Relaxed surfaces of GeSi7C8 (P63mc)

Miller indices refer to the conventional cell with roughly a = 6.1 Å, c = 10.0 Å. A slab's termination, or an adsorbate's site, needn't be the most stable one. Unless it was free, the lattice is the bulk crystal's, which may come from another functional.

A (11-20) slab (96 C, 12 Ge and 84 Si atoms), relaxed in r2SCAN+rVV10 with the first 64 atoms held:
192
Lattice="10.0471 0 0 0 10.6294 0 0 0 30.8203" pbc="T T F"
Si 2.514 0.892 13.142
C 1.873 2.658 13.13
Si 5.018 2.656 13.133
C 6.897 2.657 13.131
Si 10.042 2.659 13.128
Si 7.538 4.422 13.119
C 9.408 4.404 13.087
Si 2.514 6.207 13.119
C 4.385 6.226 13.087
C 1.873 7.972 13.131
Si 5.018 7.971 13.128
C 6.897 7.972 13.13
Si 10.042 7.974 13.133
Si 7.538 9.737 13.142
C 4.385 0.911 13.175
C 9.408 9.718 13.175
C 1.873 -0.001 14.665
Si 5.018 0.003 14.665
C 6.897 0.001 14.665
Si 7.529 1.772 14.665
C 9.42 1.772 14.665
Si 2.514 3.53 14.665
C 4.385 3.493 14.665
Ge 0.007 5.315 14.665
C 1.957 5.315 14.665
Ge 5.031 5.315 14.665
C 6.981 5.315 14.665
Si 7.538 7.099 14.665
C 9.408 7.137 14.665
Si 2.505 8.858 14.665
C 4.396 8.858 14.665
Si 10.042 10.626 14.665
Si 2.514 0.892 16.188
C 4.385 0.911 16.155
C 1.873 2.658 16.2
Si 5.018 2.656 16.197
C 6.897 2.657 16.199
Si 10.042 2.659 16.202
Si 7.538 4.422 16.211
C 9.408 4.404 16.243
Si 2.514 6.207 16.211
C 4.385 6.226 16.243
C 1.873 7.972 16.199
Si 5.018 7.971 16.202
C 6.897 7.972 16.2
Si 10.042 7.974 16.197
Si 7.538 9.737 16.188
C 9.408 9.718 16.155
Ge 0.007 0 17.733
C 1.957 0 17.733
Ge 5.031 0 17.733
C 6.981 0 17.733
Si 7.538 1.785 17.733
C 9.408 1.822 17.733
Si 2.505 3.543 17.733
C 4.396 3.543 17.733
C 1.873 5.314 17.733
Si 5.018 5.318 17.733
C 6.897 5.315 17.733
Si 10.042 5.312 17.733
Si 7.529 7.086 17.733
C 9.42 7.086 17.733
Si 2.514 8.845 17.733
C 4.385 8.807 17.733
C 1.844 2.629 6.909
C 6.862 2.643 6.91
C 9.348 4.361 6.888
C 4.324 6.268 6.888
C 1.838 7.987 6.91
C 6.868 8 6.909
C 4.327 0.86 6.967
C 9.351 9.769 6.967
Si 5.126 2.432 7.123
Si 0.101 2.801 7.121
Si 5.125 7.829 7.121
Si 0.103 8.197 7.123
Si 2.599 1.049 7.184
Si 7.631 4.221 7.155
Si 2.607 6.408 7.155
Si 7.623 9.58 7.184
Si 10.023 0.021 8.437
Si 7.517 1.782 8.426
Si 2.5 3.514 8.405
C 4.368 3.479 8.437
Ge 5.018 5.297 8.409
Ge 10.042 5.332 8.409
Si 7.524 7.116 8.405
C 9.391 7.151 8.437
Si 2.493 8.847 8.426
Si 5 10.608 8.437
C 6.874 0.022 8.483
C 9.399 1.777 8.474
C 1.938 5.296 8.461
C 6.962 5.334 8.461
C 4.376 8.852 8.474
C 1.851 10.607 8.483
Si 2.512 0.892 10.033
C 4.387 0.894 9.977
Si 5.02 2.647 10.029
C 1.878 2.667 10.021
C 6.899 2.657 10.022
Si 10.045 2.68 10.042
Si 7.536 4.432 10.048
Si 2.512 6.198 10.048
Si 5.022 7.949 10.042
C 1.876 7.972 10.022
C 6.902 7.962 10.021
Si 10.043 7.982 10.029
Si 7.536 9.738 10.033
C 9.41 9.736 9.977
C 9.41 4.433 10.059
C 4.387 6.197 10.059
Ge 0.002 0 11.576
Ge 5.026 0 11.576
C 6.979 0.002 11.583
Si 7.533 1.794 11.573
C 9.408 1.833 11.576
Si 2.501 3.536 11.573
C 4.394 3.535 11.574
C 1.872 5.312 11.581
Si 5.014 5.315 11.573
C 6.895 5.317 11.581
Si 10.037 5.314 11.573
Si 7.524 7.093 11.573
C 9.418 7.095 11.574
Si 2.509 8.836 11.573
C 4.385 8.797 11.576
C 1.956 10.627 11.583
C 9.408 4.411 19.247
C 4.385 6.218 19.247
Si 2.51 0.883 19.306
C 4.386 0.901 19.341
C 1.871 2.654 19.279
Si 5.015 2.653 19.286
C 6.895 2.659 19.281
Si 10.038 2.659 19.283
Si 7.532 4.431 19.283
Si 2.509 6.198 19.283
C 1.872 7.97 19.281
Si 5.014 7.971 19.283
C 6.894 7.975 19.279
Si 10.039 7.976 19.286
Si 7.534 9.746 19.306
C 9.409 9.728 19.341
C 1.878 0.004 20.85
Si 10.044 0.016 20.843
Si 7.527 1.776 20.82
C 9.419 1.793 20.833
Si 2.513 3.522 20.819
C 4.386 3.467 20.829
Ge 0.007 5.327 20.837
C 1.963 5.319 20.85
Ge 5.031 5.302 20.837
C 6.987 5.311 20.85
Si 7.537 7.107 20.819
C 9.41 7.162 20.829
C 4.395 8.836 20.833
Si 2.504 8.854 20.82
Si 5.021 10.614 20.843
C 6.901 10.626 20.85
Si 2.503 0.873 22.45
C 4.37 0.891 22.387
C 1.851 2.63 22.384
Si 4.997 2.633 22.411
C 6.87 2.674 22.383
Si 10.029 2.666 22.427
C 1.846 7.955 22.383
Si 5.005 7.964 22.427
C 6.874 8 22.384
Si 10.02 7.997 22.411
C 9.394 9.738 22.387
Si 7.526 9.757 22.45
Si 7.523 4.43 22.467
C 9.387 4.397 22.471
Si 2.499 6.199 22.467
C 4.364 6.232 22.471
Si 7.631 1.619 23.69
Si 2.592 3.724 23.668
Si 5.124 5.143 23.743
Si 0.1 5.487 23.743
Si 7.616 6.905 23.668
Si 2.608 9.011 23.69
Ge 0.101 0.161 23.836
C 4.325 3.562 23.848
C 9.349 7.067 23.848
Ge 5.124 10.468 23.836
C 9.35 1.838 23.917
C 4.326 8.791 23.917
C 1.94 0 24.002
C 6.963 0 24.002
C 1.839 5.306 23.953
C 6.863 5.323 23.953

A (21-30) slab (144 C, 18 Ge and 126 Si atoms), relaxed in r2SCAN+rVV10 with the first 96 atoms held:
288
Lattice="10.0471 0 0 0 16.2367 0 0 0 31.692" pbc="T T F"
Si 7.538 6.374 12.998
C 9.408 6.362 13.034
Si 7.538 14.51 12.983
C 9.408 14.547 12.976
C 1.873 4.639 13.321
Si 5.018 4.637 13.318
C 6.897 4.639 13.32
Si 10.042 4.641 13.323
Ge 0.007 12.757 13.321
C 1.957 12.757 13.321
Ge 5.031 12.757 13.321
C 6.981 12.757 13.321
Si 2.514 2.904 13.643
C 4.385 2.916 13.608
Si 2.514 11.005 13.658
C 4.385 10.968 13.665
C 9.408 1.127 13.952
Si 7.538 1.151 13.98
Si 7.529 9.278 13.99
C 9.42 9.278 13.99
C 1.873 7.538 14.325
Si 5.018 7.542 14.324
C 6.897 7.539 14.325
Si 10.042 7.535 14.326
C 1.873 15.657 14.325
Si 5.018 15.656 14.328
C 6.897 15.657 14.326
Si 10.042 15.658 14.322
Si 2.505 5.799 14.66
C 4.396 5.799 14.66
Si 2.514 13.926 14.67
C 4.385 13.95 14.698
Si 7.538 4.072 14.992
C 9.408 4.109 14.985
Si 7.538 12.173 15.007
C 9.408 12.161 15.042
Ge 0.007 2.32 15.329
C 1.957 2.32 15.329
Ge 5.031 2.32 15.329
C 6.981 2.32 15.329
C 1.873 10.438 15.33
Si 5.018 10.436 15.327
C 6.897 10.438 15.329
Si 10.042 10.44 15.332
C 4.385 8.715 15.616
C 4.385 0.53 15.674
Si 2.514 0.567 15.667
Si 2.514 8.703 15.652
Si 7.538 6.95 15.989
C 9.408 6.925 15.961
Si 7.529 15.077 15.999
C 9.42 15.077 15.999
C 1.873 5.219 16.333
Si 5.018 5.218 16.337
C 6.897 5.219 16.334
Si 10.042 5.22 16.331
C 1.873 13.337 16.334
Si 5.018 13.34 16.333
C 6.897 13.338 16.334
Si 10.042 13.334 16.334
Si 2.514 3.488 16.679
C 4.385 3.512 16.707
Si 2.505 11.598 16.669
C 4.396 11.598 16.669
Si 7.538 1.735 17.016
Si 7.538 9.871 17.001
C 9.408 9.908 16.994
C 9.408 1.723 17.051
C 1.873 0 17.339
C 6.897 0 17.338
Si 10.042 0.002 17.341
Ge 0.007 8.118 17.338
C 1.957 8.118 17.338
Ge 5.031 8.118 17.338
C 6.981 8.118 17.338
Si 5.018 16.235 17.336
C 4.385 14.514 17.625
C 4.385 6.329 17.683
Si 2.514 6.366 17.676
Si 2.514 14.501 17.661
Si 7.529 4.639 18.008
C 9.42 4.639 18.008
Si 7.538 12.749 17.998
C 9.408 12.724 17.97
C 1.873 2.899 18.343
Si 5.018 2.902 18.342
C 6.897 2.9 18.343
Si 10.042 2.896 18.343
C 1.873 11.018 18.342
Si 5.018 11.017 18.346
C 6.897 11.018 18.343
Si 10.042 11.019 18.34
Si 2.505 1.16 18.677
C 4.396 1.16 18.677
Si 2.514 9.287 18.687
C 4.385 9.311 18.716
C 9.344 5.225 6.926
C 9.343 13.373 6.902
Si 7.633 5.071 7.142
Si 7.637 13.191 7.126
C 1.843 3.464 7.21
C 6.857 3.481 7.209
C 1.956 11.551 7.17
C 6.945 11.557 7.165
Ge 5.111 11.399 7.341
Ge 0.12 11.755 7.293
Si 5.12 3.331 7.437
Si 0.111 3.721 7.379
C 4.318 1.762 7.524
C 4.323 9.741 7.608
Si 2.598 1.971 7.774
Si 2.601 10.022 7.802
C 9.362 16.179 7.917
C 9.361 8.1 8.017
Si 0.064 6.437 8.105
C 6.807 6.431 8.111
Si 7.642 8.077 8.136
Si 0.08 14.545 8.091
C 6.8 14.538 8.107
Si 7.654 16.175 8.102
C 1.88 6.372 8.258
C 1.893 14.474 8.254
Si 5.009 6.313 8.425
Si 5.006 14.406 8.444
C 4.36 4.625 8.539
Si 2.46 4.68 8.492
Si 2.476 12.782 8.491
C 4.358 12.734 8.551
Si 7.533 2.907 8.842
Si 7.533 11.006 8.848
C 9.395 2.946 8.873
C 9.399 10.995 8.916
Ge 5.007 1.132 9.208
Ge 0 1.154 9.203
Si 4.996 9.249 9.234
Si 10.026 9.276 9.237
C 1.944 1.124 9.266
C 6.949 1.171 9.255
C 1.852 9.242 9.285
C 6.865 9.294 9.268
Si 2.471 7.486 9.543
C 4.357 7.541 9.561
Si 2.476 15.585 9.552
C 4.361 15.594 9.624
C 9.415 5.774 9.856
C 9.425 13.93 9.907
Si 7.569 5.774 9.953
Si 7.564 13.901 9.965
C 6.896 12.166 10.249
C 1.883 4.049 10.26
Si 5.018 4.027 10.3
C 6.894 4.047 10.257
Si 0.004 4.073 10.262
Si 5.019 12.141 10.28
Si 0.005 12.191 10.252
C 1.885 12.163 10.254
Si 2.499 2.322 10.633
C 4.38 2.321 10.646
Si 2.492 10.432 10.631
C 4.39 10.407 10.621
C 9.411 8.766 10.948
Si 7.548 0.589 10.968
C 9.411 0.58 10.987
Si 7.549 8.727 10.961
Ge 5.026 6.948 11.312
Ge 0.001 6.954 11.27
C 1.956 6.956 11.294
C 6.976 6.961 11.278
C 1.871 15.075 11.291
Si 5.015 15.067 11.308
C 6.893 15.079 11.277
Si 10.037 15.078 11.274
Si 2.493 5.196 11.617
C 4.38 5.154 11.633
Si 2.495 13.33 11.598
C 4.383 13.338 11.563
Si 7.543 11.595 11.945
C 9.412 11.57 11.909
Si 7.532 3.484 11.959
C 9.42 3.484 11.956
C 1.873 1.734 12.309
Si 5.014 1.739 12.299
C 6.894 1.743 12.301
Si 10.039 1.736 12.296
C 1.872 9.854 12.313
Si 5.015 9.857 12.308
C 6.893 9.863 12.305
Si 10.041 9.861 12.3
Si 2.501 8.116 12.645
Si 2.493 16.225 12.633
C 4.392 16.23 12.642
C 4.381 8.148 12.68
Si 7.529 7.545 19.041
Si 7.527 15.68 19.025
C 9.405 15.71 19.009
C 9.408 7.53 19.077
C 1.871 5.795 19.363
Si 5.015 5.797 19.363
C 6.895 5.803 19.353
Si 10.04 5.8 19.359
Ge 0.003 13.915 19.362
C 1.955 13.911 19.36
Ge 5.027 13.915 19.367
C 6.979 13.921 19.352
Si 2.516 4.056 19.698
C 4.388 4.068 19.667
C 4.386 12.115 19.719
Si 2.517 12.154 19.711
Si 7.518 2.322 20.042
C 9.405 2.3 20.005
Si 7.513 10.45 20.048
C 9.416 10.455 20.042
Si 10.038 0.59 20.341
C 1.868 0.579 20.38
Si 5.015 0.58 20.388
C 6.894 0.583 20.365
C 1.875 8.701 20.391
Si 5.007 8.706 20.4
C 6.889 8.705 20.369
Si 10.044 8.714 20.368
Si 2.514 6.95 20.704
C 4.394 6.946 20.71
Si 2.524 15.074 20.71
C 4.387 15.098 20.755
Si 7.524 5.232 21.033
C 9.405 5.29 21.032
Si 7.525 13.34 21.047
C 9.405 13.348 21.101
Ge 0.003 3.498 21.388
C 1.956 3.489 21.42
Ge 5.041 3.458 21.411
C 6.999 3.483 21.419
C 1.873 11.604 21.411
Si 5.021 11.57 21.398
C 6.901 11.607 21.398
Si 10.043 11.62 21.384
Si 2.546 1.734 21.703
Si 2.528 9.866 21.728
C 4.396 9.851 21.75
C 4.391 1.661 21.774
C 9.39 0.017 22.029
C 9.387 8.104 22.004
Si 7.484 0.059 22.101
Si 7.517 8.152 22.075
C 1.844 6.377 22.402
Si 5.002 6.399 22.441
C 6.872 6.418 22.386
Si 10.018 6.412 22.412
C 1.839 14.491 22.394
Si 5.004 14.513 22.445
C 6.879 14.539 22.38
Si 10.011 14.536 22.433
C 4.375 12.777 22.748
Si 2.509 4.667 22.833
C 4.369 4.7 22.825
Si 2.497 12.772 22.803
C 9.376 11.127 23.123
Si 10.034 1.197 23.238
Si 7.49 2.843 23.212
C 9.37 2.871 23.241
Si 7.508 11.053 23.166
C 6.899 1.154 23.407
C 7.045 9.309 23.402
Ge 9.905 9.306 23.398
C 1.786 1.098 23.548
Si 2.623 15.689 23.542
Si 5.084 1.081 23.554
Si 2.616 7.585 23.557
C 1.817 9.239 23.585
Ge 5.13 9.222 23.643
C 4.332 7.506 23.716
C 4.339 15.654 23.697
Si 7.608 5.571 23.843
Si 7.612 13.741 23.863
C 9.344 5.788 24
C 9.347 13.979 24.051
Si 0.097 4.227 24.226
Si 0.098 12.408 24.201
Si 5.129 3.865 24.282
Si 5.125 12.029 24.27
C 1.829 12.221 24.45
C 6.866 12.244 24.446
Si 2.6 2.475 24.505
C 1.83 4.072 24.453
C 6.865 4.088 24.453
Si 2.598 10.626 24.539
C 4.316 2.339 24.678
C 4.311 10.546 24.793
